Relaxed structures from a DFT study of S on C's site at the C core of the basal 90° Shockley partial in SiC (P63mc)

They can include metastable forms and reference structures, such as a clean host or a free molecule. Learned potentials proposed many of the starting structures, and made any amorphous part.

The defect in the dipole's cell (C447SSi448, charge +2), relaxed in r2SCAN:
896
Lattice="19.5527 -20.1928 -1.5565 17.7566 20.1928 1.5522 0 0 12.3107" pbc="T T T"
C 8.891 -5.51 -0.067
C 17.574 -17.964 -0.014
Si 19.358 -17.339 -0.01
C 19.449 -15.447 -0.011
Si 15.934 -14.795 -0.012
Si 21.231 -14.817 -0.011
C 15.968 -12.905 -0.012
C 21.279 -12.917 -0.013
Si 14.203 -12.277 -0.012
Si 19.505 -12.284 -0.012
Si 24.841 -12.296 -0.02
C 14.204 -10.403 -0.013
C 19.518 -10.394 -0.012
C 24.862 -10.393 -0.014
Si 12.429 -9.796 -0.015
Si 17.74 -9.765 -0.012
Si 28.432 -9.753 -0.016
Si 23.078 -9.748 -0.012
C 12.413 -7.92 -0.021
C 17.721 -7.873 -0.011
C 23.075 -7.841 -0.01
C 28.441 -7.83 -0.009
Si 8.883 -7.364 -0.038
Si 14.174 -7.292 -0.014
Si 19.489 -7.239 -0.01
Si 24.856 -7.193 -0.009
Si 30.234 -7.202 -0.018
C 14.136 -5.413 -0.012
C 19.438 -5.35 -0.009
C 24.829 -5.284 -0.004
C 30.26 -5.288 -0.022
Si 10.652 -4.912 -0.024
Si 5.405 -4.819 -0.024
Si 15.882 -4.755 -0.008
Si 21.203 -4.704 -0.01
Si 32.081 -4.688 -0.012
Si 26.618 -4.615 0.03
C 10.664 -3.075 -0.016
C 5.489 -2.925 -0.022
C 15.783 -2.861 -0.002
C 21.088 -2.81 -0.012
C 32.163 -2.783 -0.017
Si 14.006 -2.268 -0.001
Si 3.784 -2.241 0.008
Si 19.272 -2.198 -0.007
Si 24.643 -2.114 0.011
Si 30.374 -2.106 -0.029
C 13.804 -0.373 0.024
C 19.06 -0.312 -0.004
C 36.009 -0.303 -0.006
C 26.564 -2.683 0.091
C 4.051 -0.342 0.069
Si 5.915 0.235 0.111
Si 12.028 0.207 0.057
Si 27.169 0.538 0.37
Si 9.482 -0.11 1.155
C 8.07 -3.039 1.358
Si 25.079 0.535 1.403
S 8.923 2.071 1.429
C 20.223 -17.978 1.532
Si 22.019 -17.356 1.538
C 22.11 -15.462 1.53
C 16.802 -15.432 1.526
Si 18.576 -14.805 1.527
Si 23.899 -14.835 1.527
C 13.324 -12.883 1.527
C 18.62 -12.911 1.526
C 23.948 -12.931 1.523
Si 16.852 -12.281 1.526
Si 22.168 -12.286 1.526
C 11.548 -10.412 1.525
C 16.859 -10.398 1.526
C 22.188 -10.39 1.527
C 27.538 -10.405 1.522
Si 9.772 -9.813 1.522
Si 15.083 -9.78 1.526
Si 20.404 -9.758 1.527
Si 25.756 -9.746 1.525
C 9.765 -7.946 1.509
C 15.064 -7.896 1.525
C 20.39 -7.86 1.529
C 25.761 -7.829 1.529
Si 11.532 -7.337 1.525
Si 16.826 -7.259 1.528
Si 22.166 -7.221 1.529
Si 27.548 -7.182 1.534
C 6.255 -5.458 1.513
C 11.514 -5.472 1.528
C 16.775 -5.373 1.531
C 22.119 -5.328 1.53
C 27.557 -5.266 1.546
Si 8.027 -4.897 1.454
Si 13.255 -4.807 1.528
Si 18.531 -4.727 1.531
Si 23.892 -4.673 1.533
Si 29.384 -4.653 1.532
C 2.888 -2.868 1.539
C 13.189 -2.915 1.539
C 18.417 -2.833 1.533
C 23.776 -2.78 1.535
C 29.454 -2.758 1.532
Si 6.368 -2.364 1.521
Si 11.428 -2.37 1.525
Si 16.62 -2.221 1.54
Si 21.941 -2.174 1.532
Si 33.115 -2.172 1.526
C 1.343 -0.315 1.55
C 21.694 -0.292 1.53
C 33.359 -0.28 1.5
Si 19.899 0.329 1.539
Si 35.156 0.337 1.523
Si 29.924 0.395 1.523
C 19.727 2.221 1.541
Si 5.141 2.82 1.543
Si 11.012 2.837 1.533
Si 16.173 2.824 1.545
Si 21.473 2.866 1.539
Si 31.854 2.894 1.543
C 5.233 4.708 1.536
C 10.699 4.673 1.533
C 16.072 4.714 1.542
C 21.396 4.75 1.544
C 31.918 4.779 1.542
Si 7.024 5.333 1.509
Si 12.501 5.347 1.54
Si 17.846 5.358 1.542
Si 28.424 5.457 1.547
C 7.071 7.237 1.527
C 12.446 7.238 1.541
C 17.799 7.252 1.542
C 23.118 7.283 1.546
C 28.424 7.322 1.542
Si 10.655 7.864 1.538
Si 16.018 7.875 1.542
Si 21.343 7.887 1.543
Si 26.65 7.913 1.547
C 10.656 9.773 1.541
C 16.007 9.767 1.543
C 21.328 9.766 1.541
C 26.643 9.775 1.537
Si 14.231 10.407 1.543
Si 19.558 10.397 1.542
Si 24.866 10.379 1.539
C 24.865 12.249 1.533
C 14.251 12.31 1.546
C 19.571 12.288 1.543
Si 16.04 12.932 1.546
Si 21.345 12.896 1.54
C 16.095 14.825 1.548
C 21.388 14.782 1.541
Si 17.89 15.45 1.548
Si 27.661 -2.091 1.607
C 11.211 -0.469 1.587
C 16.4 -0.333 1.557
Si 3.142 0.303 1.566
Si 14.59 0.279 1.582
C 3.34 2.198 1.55
C 14.394 2.176 1.55
C 30.081 2.288 1.558
C 24.91 2.387 1.551
Si 26.662 2.991 1.601
C 26.664 4.847 1.573
Si 23.148 5.404 1.55
C 18.004 17.348 1.554
Si 16.253 17.995 1.551
C 28.155 -0.239 1.736
C 6.752 -0.515 1.756
C 8.281 -0.555 2.469
Si 8.808 -2.404 2.916
Si 8.882 -7.35 3.044
C 8.879 -5.485 3.018
Si 24.684 -2.118 3.044
C 24.41 -0.236 3
C 30.818 -0.249 3.014
Si 22.557 0.361 3.048
C 7.93 4.683 3.045
C 17.569 -17.964 3.065
Si 19.354 -17.338 3.069
C 19.445 -15.446 3.067
Si 15.944 -14.781 3.066
Si 21.227 -14.815 3.067
C 15.975 -12.897 3.066
C 21.277 -12.916 3.065
Si 14.206 -12.279 3.067
Si 19.504 -12.284 3.066
Si 24.841 -12.294 3.061
C 14.206 -10.406 3.066
C 19.518 -10.394 3.066
C 24.863 -10.391 3.064
Si 12.432 -9.8 3.064
Si 17.739 -9.766 3.066
Si 28.432 -9.752 3.065
Si 23.078 -9.748 3.066
C 12.42 -7.93 3.059
C 17.72 -7.874 3.067
C 23.075 -7.841 3.067
C 28.441 -7.828 3.073
Si 14.176 -7.292 3.063
Si 19.488 -7.24 3.068
Si 24.857 -7.194 3.068
Si 30.234 -7.202 3.075
C 14.138 -5.413 3.065
C 19.436 -5.351 3.07
C 24.832 -5.287 3.068
C 30.262 -5.288 3.083
Si 10.623 -4.852 3.05
Si 5.407 -4.823 3.063
Si 15.88 -4.752 3.07
Si 21.201 -4.706 3.069
Si 32.087 -4.695 3.073
Si 26.622 -4.618 3.075
C 10.58 -2.95 3.054
C 5.498 -2.937 3.069
C 15.778 -2.856 3.077
C 21.082 -2.815 3.07
C 32.182 -2.802 3.078
C 26.572 -2.687 3.078
Si 3.78 -2.251 3.079
Si 13.994 -2.26 3.086
Si 19.269 -2.2 3.074
Si 30.411 -2.111 3.069
C 13.71 -0.37 3.139
C 3.97 -0.345 3.109
C 19.05 -0.315 3.072
C 35.999 -0.301 3.074
Si 0.496 0.322 3.092
Si 17.257 0.31 3.086
Si 32.56 0.361 3.051
C 6.012 2.148 3.089
C 11.692 2.11 3.106
C 17.076 2.204 3.083
C 22.355 2.247 3.081
C 32.707 2.255 3.076
C 27.525 2.377 3.147
Si 13.503 2.788 3.104
Si 18.834 2.845 3.079
Si 24.072 2.93 3.101
Si 34.478 2.872 3.076
Si 29.274 2.998 3.092
C 13.384 4.683 3.082
C 18.743 4.731 3.08
C 24.03 4.801 3.1
C 29.298 4.851 3.082
Si 9.763 5.295 3.081
Si 15.172 5.342 3.084
Si 20.504 5.375 3.082
Si 25.782 5.444 3.106
Si 31.067 5.435 3.081
C 9.754 7.209 3.075
C 15.123 7.242 3.082
C 20.463 7.263 3.082
C 25.768 7.311 3.09
Si 7.973 7.877 3.071
Si 13.339 7.871 3.085
Si 18.686 7.88 3.081
Si 23.993 7.902 3.085
Si 29.309 7.915 3.081
C 13.332 9.771 3.083
C 18.672 9.767 3.081
C 23.982 9.77 3.079
Si 11.554 10.425 3.081
Si 16.9 10.402 3.082
Si 22.21 10.388 3.08
C 11.568 12.344 3.084
C 16.918 12.299 3.084
C 22.215 12.27 3.079
Si 18.699 12.918 3.083
Si 23.988 12.861 3.072
Si 13.367 12.954 3.083
C 18.753 14.809 3.085
C 13.411 14.852 3.084
Si 20.536 15.426 3.083
Si 15.221 15.468 3.086
C 15.328 17.366 3.088
Si 18.907 17.979 3.093
Si 5.754 0.232 3.153
Si 11.848 0.194 3.198
Si 7.75 2.843 3.219
Si 27.874 0.564 3.442
Si 8.34 0.201 4.297
C 8.056 -3.016 4.5
Si 29.968 0.54 4.472
C 8.776 2.087 4.529
C 20.218 -17.977 4.608
Si 22.012 -17.353 4.616
C 22.107 -15.459 4.605
C 16.799 -15.434 4.605
Si 18.574 -14.807 4.606
Si 23.898 -14.834 4.604
C 13.321 -12.89 4.606
C 18.619 -12.911 4.605
C 23.946 -12.929 4.599
Si 16.852 -12.281 4.606
Si 22.168 -12.286 4.603
C 11.549 -10.412 4.602
C 16.858 -10.397 4.606
C 22.187 -10.389 4.604
C 27.537 -10.402 4.601
Si 9.773 -9.813 4.598
Si 15.083 -9.778 4.605
Si 20.404 -9.756 4.605
Si 25.757 -9.744 4.604
C 9.766 -7.948 4.583
C 15.063 -7.893 4.604
C 20.392 -7.857 4.606
C 25.76 -7.826 4.607
Si 11.53 -7.332 4.589
Si 16.825 -7.258 4.606
Si 22.168 -7.218 4.607
Si 27.543 -7.173 4.612
C 6.256 -5.463 4.595
C 11.511 -5.464 4.582
C 16.774 -5.372 4.609
C 22.126 -5.323 4.608
C 27.534 -5.242 4.625
Si 8.019 -4.883 4.558
Si 13.253 -4.807 4.603
Si 18.53 -4.727 4.609
Si 23.904 -4.666 4.606
Si 29.339 -4.602 4.608
C 2.891 -2.863 4.619
C 13.187 -2.922 4.611
C 18.415 -2.834 4.612
C 23.81 -2.765 4.598
C 29.337 -2.63 4.604
Si 11.423 -2.378 4.626
Si 6.373 -2.308 4.608
Si 16.62 -2.221 4.617
Si 21.953 -2.171 4.602
Si 33.126 -2.173 4.608
C 1.357 -0.316 4.64
C 16.411 -0.332 4.623
C 21.695 -0.292 4.579
C 33.359 -0.282 4.606
Si 14.61 0.281 4.643
Si 19.897 0.328 4.601
Si 35.154 0.338 4.616
Si 25.119 0.388 4.599
C 3.342 2.192 4.641
C 14.411 2.177 4.632
C 19.722 2.22 4.617
C 24.957 2.285 4.632
C 30.138 2.39 4.621
Si 10.69 2.701 4.613
Si 16.178 2.827 4.625
Si 21.466 2.866 4.617
Si 31.887 2.937 4.617
C 10.653 4.622 4.613
C 5.24 4.699 4.624
C 16.076 4.715 4.621
C 21.394 4.751 4.621
C 26.661 4.833 4.648
C 31.938 4.808 4.618
Si 7.033 5.34 4.622
Si 12.462 5.305 4.62
Si 17.848 5.359 4.62
Si 23.142 5.416 4.627
Si 28.424 5.446 4.63
C 7.071 7.243 4.611
C 12.435 7.218 4.617
C 17.8 7.253 4.62
C 23.114 7.291 4.624
C 28.424 7.315 4.622
Si 10.654 7.863 4.617
Si 16.018 7.875 4.621
Si 21.34 7.89 4.621
Si 26.65 7.911 4.626
C 10.656 9.774 4.618
C 16.007 9.767 4.621
C 21.326 9.768 4.619
C 26.643 9.773 4.615
Si 14.232 10.409 4.621
Si 19.557 10.397 4.62
Si 24.868 10.381 4.616
C 14.251 12.313 4.622
C 19.57 12.288 4.621
C 24.866 12.253 4.61
Si 16.04 12.933 4.623
Si 21.345 12.896 4.619
C 16.095 14.826 4.624
C 21.388 14.781 4.62
Si 17.89 15.451 4.625
C 18.003 17.351 4.631
Si 16.25 17.995 4.629
Si 27.38 -2.063 4.673
C 6.598 -0.401 4.684
Si 3.167 0.297 4.669
Si 5.145 2.798 4.661
Si 26.668 2.973 4.675
C 11.031 -0.538 4.832
C 26.893 -0.232 4.798
C 9.491 -0.554 5.507
Si 8.978 -2.395 5.97
C 17.571 -17.965 6.141
Si 19.354 -17.339 6.146
C 19.446 -15.447 6.145
Si 15.933 -14.795 6.144
Si 21.227 -14.816 6.144
C 15.968 -12.905 6.144
C 21.277 -12.916 6.142
Si 14.203 -12.277 6.143
Si 19.504 -12.283 6.143
Si 24.844 -12.296 6.136
C 14.204 -10.403 6.142
C 19.518 -10.393 6.143
C 24.863 -10.391 6.141
Si 12.429 -9.795 6.141
Si 17.74 -9.765 6.144
Si 28.433 -9.751 6.14
Si 23.079 -9.748 6.143
C 12.413 -7.919 6.136
C 17.721 -7.872 6.144
C 23.075 -7.841 6.145
C 28.442 -7.828 6.146
Si 8.884 -7.361 6.119
Si 14.173 -7.288 6.142
Si 19.489 -7.239 6.145
Si 24.856 -7.192 6.146
Si 30.234 -7.201 6.138
C 8.892 -5.508 6.091
C 14.133 -5.408 6.145
C 19.438 -5.35 6.147
C 30.261 -5.287 6.134
Si 10.647 -4.896 6.135
Si 5.406 -4.817 6.133
Si 15.879 -4.752 6.148
Si 21.203 -4.704 6.146
Si 32.081 -4.687 6.143
C 10.655 -3.059 6.144
C 5.49 -2.925 6.134
C 21.088 -2.81 6.144
C 32.163 -2.783 6.138
Si 19.271 -2.198 6.149
Si 30.374 -2.106 6.126
C 24.234 -0.261 6.103
C 36.008 -0.303 6.149
C 30.641 -0.216 6.078
Si 22.492 0.351 6.129
Si 32.493 0.371 6.124
C 11.686 2.12 6.142
Si 7.933 2.731 6.128
C 7.949 4.653 6.132
C 24.829 -5.283 6.151
Si 26.619 -4.615 6.186
C 15.777 -2.858 6.155
C 26.564 -2.683 6.246
Si 13.996 -2.26 6.157
Si 3.786 -2.24 6.164
Si 24.643 -2.114 6.167
C 13.788 -0.368 6.181
C 4.055 -0.343 6.225
C 19.059 -0.312 6.152
Si 12 0.224 6.225
Si 0.491 0.323 6.167
Si 17.25 0.31 6.166
C 6.084 2.144 6.189
C 17.073 2.203 6.164
C 22.346 2.246 6.151
C 32.694 2.256 6.154
C 27.513 2.354 6.226
Si 13.473 2.797 6.157
Si 18.833 2.842 6.159
Si 24.067 2.934 6.154
Si 29.266 2.946 6.175
Si 34.473 2.869 6.157
C 13.382 4.688 6.156
C 18.742 4.729 6.159
C 24.027 4.803 6.158
C 29.291 4.819 6.168
Si 9.755 5.294 6.152
Si 15.167 5.342 6.157
Si 20.504 5.374 6.16
Si 25.782 5.442 6.18
Si 31.06 5.424 6.159
C 9.755 7.214 6.152
C 15.123 7.241 6.158
C 20.463 7.263 6.16
C 25.768 7.309 6.166
Si 7.975 7.88 6.152
Si 13.337 7.865 6.157
Si 18.685 7.88 6.16
Si 23.993 7.902 6.162
Si 29.309 7.917 6.159
C 13.333 9.766 6.158
C 18.672 9.766 6.159
C 23.982 9.77 6.156
Si 11.556 10.419 6.159
Si 16.9 10.401 6.16
Si 22.21 10.388 6.158
C 11.574 12.333 6.162
C 16.918 12.299 6.161
C 22.216 12.27 6.157
Si 18.699 12.919 6.161
Si 23.989 12.86 6.151
Si 13.369 12.951 6.163
C 13.417 14.849 6.166
C 18.753 14.811 6.163
Si 20.537 15.429 6.162
Si 15.224 15.467 6.165
C 15.334 17.365 6.168
Si 18.909 17.979 6.173
Si 5.924 0.241 6.279
Si 27.169 0.538 6.525
Si 9.411 0.198 7.356
C 8.072 -3.03 7.513
Si 8.029 -4.885 7.609
Si 25.079 0.535 7.559
C 8.965 2.094 7.573
C 20.219 -17.978 7.686
Si 22.015 -17.356 7.685
C 22.108 -15.461 7.683
C 16.801 -15.432 7.682
Si 18.575 -14.805 7.682
Si 23.899 -14.836 7.671
C 13.324 -12.883 7.683
C 18.619 -12.91 7.682
C 23.946 -12.93 7.676
Si 16.852 -12.281 7.681
Si 22.168 -12.286 7.68
C 11.548 -10.413 7.68
C 16.858 -10.398 7.681
C 22.187 -10.389 7.682
C 27.538 -10.402 7.677
Si 9.772 -9.813 7.678
Si 15.083 -9.779 7.681
Si 20.404 -9.758 7.683
Si 25.757 -9.745 7.679
C 9.766 -7.946 7.664
C 15.064 -7.895 7.679
C 20.391 -7.859 7.684
C 25.761 -7.828 7.684
Si 11.531 -7.332 7.679
Si 16.825 -7.258 7.683
Si 22.166 -7.221 7.684
Si 27.548 -7.182 7.689
C 6.256 -5.456 7.669
C 11.511 -5.467 7.682
C 16.775 -5.372 7.685
C 22.119 -5.328 7.686
C 27.557 -5.266 7.701
Si 13.246 -4.794 7.683
Si 18.53 -4.726 7.686
Si 23.892 -4.673 7.688
Si 29.384 -4.653 7.687
C 2.887 -2.87 7.694
C 13.171 -2.899 7.695
C 18.415 -2.832 7.688
C 23.776 -2.78 7.69
C 29.454 -2.758 7.688
Si 6.37 -2.363 7.678
Si 11.403 -2.32 7.679
Si 16.617 -2.219 7.695
Si 21.942 -2.174 7.687
Si 33.115 -2.173 7.681
C 11.158 -0.424 7.744
C 1.342 -0.315 7.705
C 16.395 -0.331 7.712
C 21.695 -0.292 7.685
C 33.358 -0.281 7.655
Si 3.143 0.303 7.721
Si 14.58 0.282 7.736
Si 19.899 0.329 7.694
Si 35.155 0.337 7.678
Si 29.924 0.395 7.679
C 3.34 2.197 7.706
C 14.382 2.176 7.705
C 19.728 2.221 7.696
C 30.08 2.288 7.713
C 24.91 2.387 7.706
Si 5.158 2.805 7.701
Si 10.753 2.761 7.673
Si 16.161 2.823 7.7
Si 21.473 2.866 7.694
Si 31.853 2.894 7.698
C 5.238 4.704 7.692
C 10.685 4.66 7.688
C 16.069 4.712 7.697
C 21.397 4.75 7.7
C 26.664 4.846 7.728
C 31.918 4.779 7.698
Si 7.042 5.324 7.667
Si 12.472 5.321 7.695
Si 17.843 5.357 7.697
Si 23.148 5.404 7.706
Si 28.424 5.457 7.703
C 7.072 7.238 7.683
C 12.442 7.228 7.696
C 17.798 7.251 7.698
C 23.118 7.283 7.702
C 28.424 7.321 7.697
Si 10.656 7.862 7.693
Si 16.016 7.873 7.698
Si 21.343 7.887 7.699
Si 26.65 7.913 7.702
C 10.656 9.775 7.697
C 16.006 9.766 7.698
C 21.328 9.766 7.697
C 26.643 9.775 7.692
Si 14.231 10.406 7.698
Si 19.558 10.397 7.698
Si 24.867 10.38 7.694
C 24.866 12.25 7.689
C 14.251 12.31 7.701
C 19.571 12.288 7.699
Si 16.04 12.931 7.701
Si 21.346 12.897 7.696
C 16.095 14.825 7.703
C 21.388 14.782 7.697
Si 17.89 15.45 7.703
C 18.004 17.347 7.709
Si 16.253 17.995 7.706
Si 27.661 -2.091 7.762
Si 26.662 2.991 7.757
C 6.745 -0.522 7.913
C 28.155 -0.239 7.892
C 8.278 -0.531 8.624
Si 8.812 -2.371 9.053
Si 7.924 2.724 9.1
C 17.569 -17.964 9.221
Si 19.354 -17.338 9.223
C 19.445 -15.446 9.222
Si 15.944 -14.781 9.222
Si 21.227 -14.816 9.22
C 15.975 -12.897 9.222
C 21.277 -12.916 9.219
Si 14.206 -12.279 9.223
Si 19.503 -12.284 9.221
Si 24.842 -12.295 9.211
C 14.206 -10.406 9.221
C 19.518 -10.394 9.222
C 24.863 -10.391 9.218
Si 12.432 -9.8 9.218
Si 17.739 -9.766 9.221
Si 28.432 -9.752 9.219
Si 23.078 -9.748 9.22
C 12.42 -7.93 9.212
C 17.72 -7.874 9.222
C 23.075 -7.841 9.223
C 28.441 -7.828 9.229
Si 8.883 -7.35 9.197
Si 14.176 -7.29 9.216
Si 19.489 -7.24 9.223
Si 24.857 -7.194 9.223
Si 30.234 -7.202 9.23
C 8.88 -5.485 9.17
C 14.137 -5.41 9.217
C 19.436 -5.351 9.225
C 24.832 -5.287 9.224
C 30.262 -5.288 9.239
Si 5.406 -4.823 9.217
Si 10.621 -4.843 9.201
Si 15.879 -4.75 9.224
Si 21.201 -4.706 9.224
Si 32.087 -4.695 9.229
Si 26.622 -4.618 9.23
C 5.494 -2.94 9.224
C 10.578 -2.941 9.209
C 15.775 -2.855 9.231
C 21.082 -2.815 9.225
C 32.182 -2.802 9.233
C 26.572 -2.687 9.233
Si 3.779 -2.251 9.233
Si 13.989 -2.255 9.237
Si 19.269 -2.199 9.228
Si 24.684 -2.118 9.199
Si 30.411 -2.111 9.225
C 19.05 -0.315 9.226
C 35.998 -0.301 9.229
C 24.411 -0.236 9.156
C 30.818 -0.249 9.169
Si 0.495 0.322 9.246
Si 17.256 0.31 9.238
Si 22.557 0.361 9.204
Si 32.56 0.361 9.207
C 6.054 2.134 9.22
C 11.659 2.116 9.246
C 17.075 2.204 9.234
C 22.355 2.247 9.236
C 32.706 2.255 9.231
Si 13.461 2.785 9.243
Si 18.833 2.845 9.232
Si 34.477 2.872 9.231
Si 29.274 2.998 9.248
C 7.946 4.646 9.18
C 13.377 4.681 9.236
C 18.742 4.731 9.235
C 29.298 4.851 9.237
Si 9.755 5.29 9.216
Si 15.164 5.339 9.236
Si 20.504 5.375 9.237
Si 31.067 5.435 9.236
C 9.754 7.211 9.231
C 15.122 7.239 9.237
C 20.463 7.263 9.237
C 25.768 7.311 9.245
Si 7.975 7.88 9.221
Si 13.336 7.866 9.235
Si 18.685 7.88 9.236
Si 23.994 7.902 9.24
Si 29.309 7.915 9.237
C 13.331 9.768 9.238
C 18.672 9.766 9.236
C 23.982 9.77 9.234
Si 11.554 10.424 9.236
Si 16.9 10.401 9.237
Si 22.211 10.389 9.235
C 11.568 12.344 9.24
C 16.918 12.299 9.239
C 22.216 12.271 9.234
Si 18.699 12.918 9.238
Si 23.989 12.864 9.227
Si 13.366 12.954 9.238
C 18.752 14.809 9.241
C 13.411 14.852 9.24
Si 20.536 15.426 9.238
Si 15.221 15.468 9.241
C 15.328 17.366 9.243
Si 18.907 17.979 9.248
C 13.704 -0.368 9.294
C 3.969 -0.349 9.264
Si 5.755 0.237 9.296
Si 11.835 0.212 9.333
C 27.525 2.377 9.303
Si 24.072 2.93 9.256
C 24.03 4.801 9.255
Si 25.782 5.444 9.262
Si 27.874 0.565 9.597
Si 8.326 0.195 10.436
C 8.05 -3.022 10.637
Si 29.968 0.54 10.627
C 8.778 2.081 10.642
Si 23.898 -14.834 10.748
C 9.766 -7.948 10.737
Si 11.531 -7.334 10.741
C 6.254 -5.466 10.75
C 11.512 -5.466 10.733
Si 8.017 -4.889 10.703
C 21.695 -0.292 10.734
Si 10.69 2.7 10.748
Si 7.036 5.336 10.717
C 20.221 -17.977 10.762
Si 22.016 -17.353 10.764
C 22.109 -15.46 10.758
C 16.8 -15.434 10.761
Si 18.575 -14.807 10.762
C 13.321 -12.89 10.761
C 18.62 -12.912 10.761
C 23.947 -12.93 10.751
Si 16.852 -12.281 10.761
Si 22.168 -12.286 10.757
C 11.549 -10.412 10.757
C 16.859 -10.397 10.761
C 22.188 -10.39 10.759
C 27.537 -10.406 10.755
Si 9.773 -9.814 10.752
Si 15.083 -9.778 10.759
Si 20.404 -9.757 10.76
Si 25.756 -9.745 10.758
C 15.063 -7.893 10.757
C 20.392 -7.858 10.761
C 25.76 -7.827 10.763
Si 16.825 -7.259 10.76
Si 22.168 -7.219 10.762
Si 27.543 -7.173 10.768
C 16.774 -5.372 10.762
C 22.126 -5.323 10.763
C 27.534 -5.242 10.78
Si 13.256 -4.81 10.756
Si 18.53 -4.727 10.764
Si 23.904 -4.666 10.761
Si 29.339 -4.602 10.764
C 2.89 -2.864 10.774
C 13.192 -2.925 10.766
C 18.416 -2.834 10.767
C 23.81 -2.765 10.753
C 29.337 -2.63 10.76
Si 11.431 -2.385 10.773
Si 6.369 -2.31 10.759
Si 16.621 -2.221 10.769
Si 21.953 -2.172 10.757
Si 33.126 -2.174 10.763
Si 27.379 -2.063 10.828
C 6.593 -0.406 10.84
C 1.355 -0.316 10.795
C 16.413 -0.333 10.776
C 33.359 -0.282 10.761
Si 3.166 0.297 10.817
Si 14.614 0.281 10.789
Si 19.897 0.328 10.756
Si 35.154 0.338 10.772
Si 25.119 0.388 10.755
C 3.342 2.191 10.783
C 14.41 2.177 10.771
C 19.722 2.22 10.77
C 24.957 2.285 10.787
C 30.138 2.39 10.776
Si 5.145 2.797 10.754
Si 16.178 2.827 10.772
Si 21.466 2.866 10.772
Si 31.887 2.936 10.772
Si 26.668 2.973 10.83
C 10.654 4.621 10.765
C 5.241 4.698 10.765
C 16.076 4.714 10.773
C 21.394 4.751 10.775
C 26.661 4.833 10.804
C 31.938 4.808 10.774
Si 12.462 5.304 10.769
Si 17.848 5.359 10.774
Si 23.142 5.416 10.782
Si 28.424 5.446 10.786
C 7.072 7.24 10.755
C 12.435 7.217 10.774
C 17.8 7.253 10.775
C 23.114 7.291 10.779
C 28.424 7.315 10.778
Si 10.654 7.862 10.768
Si 16.018 7.875 10.773
Si 21.34 7.89 10.776
Si 26.65 7.911 10.781
C 10.656 9.774 10.774
C 16.007 9.767 10.775
C 21.326 9.768 10.774
C 26.643 9.773 10.77
Si 14.232 10.409 10.774
Si 19.557 10.397 10.775
Si 24.868 10.381 10.771
C 14.251 12.313 10.777
C 19.57 12.288 10.776
C 24.867 12.254 10.765
Si 16.04 12.932 10.777
Si 21.345 12.896 10.774
C 16.095 14.826 10.779
C 21.387 14.78 10.775
Si 17.889 15.451 10.78
C 18.003 17.35 10.786
Si 16.249 17.995 10.784
C 11.041 -0.547 10.986
C 26.893 -0.232 10.954
C 9.51 -0.586 11.624
Si 7.773 2.829 12.027
Si 8.974 -2.46 12.106
C 30.641 -0.216 12.234
C 24.234 -0.261 12.258
Si 0.491 0.323 12.322
Si 17.252 0.309 12.319
Si 22.492 0.351 12.284
Si 32.493 0.371 12.279
C 11.718 2.113 12.29
C 6.046 2.151 12.321
C 17.073 2.203 12.316
C 22.346 2.246 12.306
C 32.695 2.256 12.31
Si 13.513 2.8 12.297
Si 18.834 2.842 12.313
Si 24.066 2.934 12.309
Si 29.266 2.946 12.33
Si 34.474 2.868 12.313
C 7.937 4.676 12.268
C 13.389 4.69 12.31
C 18.743 4.73 12.314
C 24.027 4.803 12.314
C 29.291 4.819 12.323
Si 9.763 5.296 12.287
Si 15.175 5.346 12.31
Si 20.505 5.374 12.315
Si 25.782 5.442 12.335
Si 31.06 5.424 12.314
C 9.755 7.21 12.309
C 15.125 7.243 12.313
C 20.463 7.263 12.315
C 25.768 7.309 12.322
Si 7.973 7.876 12.301
Si 13.341 7.87 12.307
Si 18.686 7.88 12.314
Si 23.993 7.901 12.317
Si 29.309 7.917 12.314
C 13.334 9.768 12.312
C 18.672 9.766 12.314
C 23.982 9.77 12.311
Si 11.556 10.42 12.313
Si 16.9 10.402 12.315
Si 22.21 10.388 12.313
C 11.574 12.333 12.318
C 16.918 12.299 12.316
C 22.215 12.269 12.312
Si 18.699 12.919 12.316
Si 23.988 12.858 12.306
Si 13.369 12.951 12.318
C 13.417 14.849 12.322
C 18.752 14.81 12.318
Si 20.536 15.428 12.317
Si 15.224 15.467 12.32
C 15.334 17.365 12.323
Si 18.908 17.979 12.328
C 27.513 2.354 12.382
